Relaxed structures: P63mc ZnS(10-10) [4H polytype] on Pbca ZnSb(001)

2 cells of ZnS(10-10) on 2 of ZnSb(001), with [1-210] along [010]; the film is strained by +1.3% and −0.3% in the plane and −0.5% along its normal. The learned potential PET-MAD placed the film on the substrate, for up to three pairs of terminations. DFT then relaxed up to 6 Å on each side of the interface, with the rest of the substrate held and the rest of the film rigid, and the same atoms of each slab alone.

The interface (48 S, 48 Sb and 96 Zn atoms), relaxed in r2SCAN+rVV10:
192
Lattice="0 7.6915 0 -12.3881 0 0 0 0 57.6" pbc="T T F"
Sb -7.065 0.52 7.264
Sb -0.871 0.52 7.264
Sb -8.43 4.362 7.26
Sb -2.236 4.362 7.26
Zn -6.415 2.819 8.225
Zn -0.221 2.819 8.225
Zn -9.089 6.662 8.203
Zn -2.895 6.662 8.203
Sb -10.177 3.234 9.169
Sb -3.983 3.234 9.169
Sb -11.513 7.08 9.17
Sb -5.319 7.08 9.17
Zn -8.661 1.141 9.434
Zn -2.467 1.141 9.434
Zn -6.857 5.002 9.437
Zn -0.663 5.002 9.437
Zn -12.083 0.861 11.277
Zn -5.889 0.861 11.277
Zn -9.598 4.704 11.276
Zn -3.404 4.704 11.276
Sb -7.122 3.227 11.435
Sb -0.928 3.227 11.435
Sb -8.363 7.071 11.434
Sb -2.169 7.071 11.434
Sb -10.172 0.639 13.2
Sb -3.978 0.639 13.2
Sb -11.507 4.485 13.2
Sb -5.313 4.485 13.2
Zn -9.05 3.038 13.338
Zn -2.856 3.038 13.338
Zn -6.435 6.884 13.338
Zn -0.241 6.884 13.338
Zn -12.147 3.038 15.339
Zn -5.953 3.038 15.339
Zn -9.532 6.884 15.339
Zn -3.338 6.884 15.339
Sb -7.075 0.639 15.477
Sb -0.881 0.639 15.477
Sb -8.41 4.485 15.477
Sb -2.216 4.485 15.477
Sb -10.172 3.206 17.248
Sb -3.978 3.206 17.248
Sb -11.507 7.052 17.248
Sb -5.313 7.052 17.248
Zn -9.05 0.808 17.386
Zn -2.856 0.808 17.386
Zn -6.435 4.654 17.386
Zn -0.241 4.654 17.386
Zn -12.147 0.808 19.387
Zn -5.953 0.808 19.387
Zn -9.532 4.654 19.387
Zn -3.338 4.654 19.387
Sb -7.075 3.206 19.525
Sb -0.881 3.206 19.525
Sb -8.41 7.052 19.525
Sb -2.216 7.052 19.525
Sb -10.172 0.639 21.297
Sb -3.978 0.639 21.297
Sb -11.507 4.485 21.297
Sb -5.313 4.485 21.297
Zn -9.05 3.038 21.435
Zn -2.856 3.038 21.435
Zn -6.435 6.884 21.435
Zn -0.241 6.884 21.435
Zn -12.147 3.038 23.436
Zn -5.953 3.038 23.436
Zn -9.532 6.884 23.436
Zn -3.338 6.884 23.436
Sb -7.075 0.639 23.574
Sb -0.881 0.639 23.574
Sb -8.41 4.485 23.574
Sb -2.216 4.485 23.574
Sb -10.173 3.176 25.309
Sb -11.511 7.048 25.349
Sb -5.314 7.049 25.317
Sb -3.982 3.239 25.373
Zn -9.034 0.792 25.501
Zn -2.851 0.839 25.468
Zn -0.259 4.649 25.5
Zn -6.45 4.667 25.473
Zn -9.475 4.822 27.245
Zn -5.516 1.06 27.378
Zn -12.2 0.799 27.477
Sb -6.952 3.238 27.625
Sb -0.914 3.205 27.626
Zn -3.497 4.671 27.61
Sb -8.341 7.103 27.646
Sb -2.314 7.058 27.599
Zn -9.296 2.815 28.794
Zn -5.986 6.71 28.912
Sb -11.392 4.554 29.158
Sb -10.255 0.518 29.381
Zn -0.396 6.823 29.42
Sb -3.943 0.63 29.5
Zn -2.859 3.058 29.582
Sb -5.336 4.348 29.665
S -1.58 3.522 31.606
Zn -11.634 3.664 31.574
S -1.173 7.378 31.627
Zn -11.251 7.529 31.818
Zn -2.218 1.587 32.715
S -4.502 1.68 32.727
Zn -2.18 5.52 32.689
S -4.453 5.584 32.717
S -10.693 1.859 32.813
S -10.649 5.519 32.793
Zn -8.492 1.738 33.246
Zn -8.465 5.519 33.261
Zn -4.949 3.639 33.79
S -7.497 7.482 33.829
Zn -5.034 7.472 33.829
S -7.417 3.623 33.857
S -1.376 1.665 34.944
S -1.356 5.521 34.937
Zn -11.473 1.739 35.026
Zn -11.449 5.564 35.004
Zn -2.101 3.603 36.041
Zn -2.103 7.435 36.047
S -10.611 7.493 36.031
S -10.598 3.646 36.051
Zn -8.267 3.614 36.073
S -4.418 3.632 36.078
Zn -8.282 7.462 36.073
S -4.424 7.474 36.086
S -7.505 1.692 37.12
Zn -5.175 1.711 37.129
S -7.505 5.537 37.12
Zn -5.175 5.556 37.129
Zn -11.368 3.633 38.24
S -1.31 3.615 38.248
Zn -11.368 7.478 38.24
S -1.31 7.461 38.248
S -10.597 1.71 39.316
Zn -8.271 1.689 39.316
S -4.403 1.71 39.325
Zn -2.076 1.69 39.324
Zn -8.271 5.535 39.316
Zn -2.076 5.536 39.324
S -10.597 5.556 39.316
S -4.403 5.556 39.325
S -7.505 3.615 40.392
Zn -5.175 3.634 40.401
S -7.505 7.46 40.392
Zn -5.175 7.479 40.401
Zn -11.368 1.71 41.512
S -1.31 1.692 41.52
S -1.31 5.538 41.52
Zn -11.368 5.555 41.512
S -10.597 3.633 42.589
Zn -8.271 3.612 42.588
S -4.403 3.633 42.597
Zn -2.076 3.613 42.596
S -10.597 7.478 42.589
Zn -8.271 7.457 42.588
S -4.403 7.479 42.597
Zn -2.076 7.459 42.596
S -7.505 1.692 43.664
Zn -5.175 1.711 43.674
S -7.505 5.537 43.664
Zn -5.175 5.556 43.674
Zn -11.368 3.633 44.784
S -1.31 3.615 44.792
Zn -11.368 7.478 44.784
S -1.31 7.461 44.792
S -10.618 1.707 45.844
Zn -2.092 1.693 45.812
Zn -2.092 5.539 45.812
S -10.618 5.553 45.844
Zn -8.291 1.699 45.866
S -4.42 1.701 45.886
Zn -8.291 5.544 45.866
S -4.42 5.547 45.886
Zn -5.3 3.625 46.874
Zn -5.3 7.47 46.874
S -7.587 3.622 46.992
S -7.587 7.467 46.992
S -1.272 1.699 48.028
S -1.272 5.545 48.028
Zn -11.154 1.7 48.128
Zn -11.154 5.545 48.128
Zn -2.274 3.622 48.586
Zn -2.274 7.468 48.586
S -10.742 3.622 49.244
S -4.45 3.624 49.162
S -10.742 7.468 49.244
S -4.45 7.47 49.162
Zn -8.461 3.619 49.31
Zn -8.461 7.465 49.31
Zn -5.607 1.701 49.686
Zn -5.607 5.547 49.686
S -7.658 1.696 50.349
S -7.658 5.542 50.349

The strained slab of P63mc ZnS(10-10) [4H polytype] alone (48 S and 48 Zn atoms), relaxed in r2SCAN+rVV10:
96
Lattice="0 7.6915 0 -12.3881 0 0 0 0 32" pbc="T T F"
S -1.463 3.615 6.595
S -1.463 7.461 6.595
Zn -11.802 3.618 7.278
Zn -11.802 7.463 7.278
Zn -2.265 1.693 7.632
Zn -2.265 5.538 7.632
S -4.544 1.695 7.705
S -4.544 5.541 7.705
S -10.648 1.694 7.797
S -10.648 5.54 7.797
Zn -8.466 1.692 8.356
Zn -8.466 5.537 8.356
Zn -4.951 3.618 8.824
Zn -4.951 7.464 8.824
S -7.463 3.614 8.913
S -7.463 7.46 8.913
S -1.383 1.694 9.963
S -1.383 5.54 9.963
Zn -11.493 1.696 10.092
Zn -11.493 5.542 10.092
S -10.603 3.619 11.074
Zn -8.267 3.611 11.132
S -4.421 3.627 11.116
Zn -2.096 3.617 11.08
S -10.603 7.465 11.074
Zn -8.267 7.456 11.132
S -4.421 7.472 11.116
Zn -2.096 7.463 11.08
S -7.5 1.687 12.164
Zn -5.17 1.706 12.173
S -7.5 5.533 12.164
Zn -5.17 5.552 12.173
Zn -11.363 3.628 13.284
S -1.305 3.611 13.292
Zn -11.363 7.474 13.284
S -1.305 7.457 13.292
S -10.592 1.706 14.36
Zn -8.266 1.685 14.36
S -4.398 1.706 14.369
Zn -2.071 1.686 14.368
Zn -8.266 5.53 14.36
Zn -2.071 5.532 14.368
S -10.592 5.551 14.36
S -4.398 5.552 14.369
S -7.5 3.61 15.436
Zn -5.17 3.629 15.445
S -7.5 7.456 15.436
Zn -5.17 7.475 15.445
Zn -11.363 1.705 16.556
S -1.305 1.688 16.564
S -1.305 5.534 16.564
Zn -11.363 5.551 16.556
S -10.592 3.628 17.633
Zn -8.266 3.607 17.632
S -4.398 3.629 17.641
Zn -2.071 3.609 17.64
S -10.592 7.474 17.633
Zn -8.266 7.453 17.632
S -4.398 7.475 17.641
Zn -2.071 7.454 17.64
S -7.5 1.687 18.708
Zn -5.17 1.706 18.718
S -7.5 5.533 18.708
Zn -5.17 5.552 18.718
Zn -11.363 3.628 19.828
S -1.305 3.611 19.836
Zn -11.363 7.474 19.828
S -1.305 7.457 19.836
S -10.614 1.703 20.888
Zn -8.286 1.694 20.91
S -4.415 1.697 20.93
Zn -2.087 1.689 20.855
S -10.614 5.549 20.888
Zn -8.286 5.54 20.91
S -4.415 5.543 20.93
Zn -2.087 5.535 20.855
Zn -5.295 3.62 21.918
Zn -5.295 7.466 21.918
S -7.582 3.617 22.036
S -7.582 7.463 22.036
S -1.267 1.695 23.072
S -1.267 5.541 23.072
Zn -11.15 1.695 23.172
Zn -11.15 5.541 23.172
Zn -2.269 3.618 23.63
Zn -2.269 7.463 23.63
S -4.445 3.619 24.206
S -4.445 7.465 24.206
S -10.737 3.618 24.288
S -10.737 7.464 24.288
Zn -8.456 3.615 24.354
Zn -8.456 7.46 24.354
Zn -5.602 1.697 24.73
Zn -5.602 5.543 24.73
S -7.654 1.692 25.393
S -7.654 5.537 25.393
